Relaxed crystal structures

Ca2BiF (P21/c), relaxed in HSE06:
{"group": "P2_1/c", "cell": {"a": 9.051, "b": 6.695, "c": 7.153, "beta": 101.86}, "sites": [["Ca", "4e", 0.0435, 0.2392, 0.3815], ["Ca", "4e", 0.3574, 0.5056, 0.221], ["Bi", "4e", 0.2824, 0.512, 0.6873], ["F", "4e", 0.099, 0.046, 0.657]]}

Ca2BiF (Cmcm), relaxed in HSE06:
{"group": "Cmcm", "cell": {"a": 4.417, "b": 13.554, "c": 6.799}, "sites": [["Ca", "4a", 0, 0, 0], ["Ca", "4c", 0, 0.3037, 0.25], ["Bi", "4c", 0, 0.6259, 0.25], ["F", "4c", 0, 0.889, 0.25]]}

Ca2PF (Pnma), relaxed in HSE06:
{"group": "Pnma", "cell": {"a": 6.633, "b": 3.969, "c": 12.747}, "sites": [["Ca", "4c", 0.9421, 0.25, 0.2567], ["Ca", "4c", 0.2751, 0.75, 0.4706], ["P", "4c", 0.6809, 0.75, 0.3653], ["F", "4c", 0.1993, 0.25, 0.3754]]}

Ca5Bi6O8Cl12 (Immm), relaxed in HSE06:
{"group": "Immm", "cell": {"a": 5.523, "b": 11.092, "c": 22.057}, "sites": [["Ca", "2a", 0, 0, 0], ["Ca", "4h", 0, 0.2315, 0.5], ["Ca", "4j", 0.5, 0, 0.1917], ["Bi", "4i", 0, 0, 0.301], ["Bi", "8l", 0, 0.2568, 0.1974], ["O", "16o", 0.2422, 0.1284, 0.2496], ["Cl", "2b", 0, 0.5, 0.5], ["Cl", "2c", 0.5, 0.5, 0], ["Cl", "4g", 0, 0.2402, 0], ["Cl", "4i", 0, 0, 0.1247], ["Cl", "4j", 0.5, 0, 0.368], ["Cl", "8l", 0, 0.2691, 0.3773]]}

Ca2Bi2Se5 (P-3m1), relaxed in HSE06:
{"group": "P-3m1", "cell": {"a": 4.176, "c": 17.393}, "sites": [["Ca", "2d", "1/3", "2/3", 0.099], ["Bi", "2c", 0, 0, 0.31], ["Se", "1a", 0, 0, 0], ["Se", "2d", "1/3", "2/3", 0.3969], ["Se", "2d", "1/3", "2/3", 0.8027]]}

KCaBiCl6 (P-31c), relaxed in HSE06:
{"group": "P-31c", "cell": {"a": 7.138, "c": 13.667}, "sites": [["K", "2b", 0, 0, 0], ["Ca", "2c", "1/3", "2/3", 0.25], ["Bi", "2d", "2/3", "1/3", 0.25], ["Cl", "12i", 0.003, 0.3675, 0.6385]]}

KCaBiCl6 (P21), relaxed in HSE06:
{"group": "P2_1", "cell": {"a": 7.276, "b": 7.488, "c": 12.65, "beta": 124.03}, "sites": [["K", "2a", 0.2667, 0.0534, 0.4999], ["Bi", "2a", 0.008, -0.0122, 0.7608], ["Ca", "2a", 0.4987, -0.0101, 0.2378], ["Cl", "2a", 0.1275, 0.0177, 0.9964], ["Cl", "2a", 0.8425, 0.9641, 0.4964], ["Cl", "2a", 0.2062, 0.6711, 0.792], ["Cl", "2a", 0.7303, 0.2796, 0.6899], ["Cl", "2a", 0.3542, 0.1641, 0.7916], ["Cl", "2a", 0.6377, 0.7809, 0.6894]]}
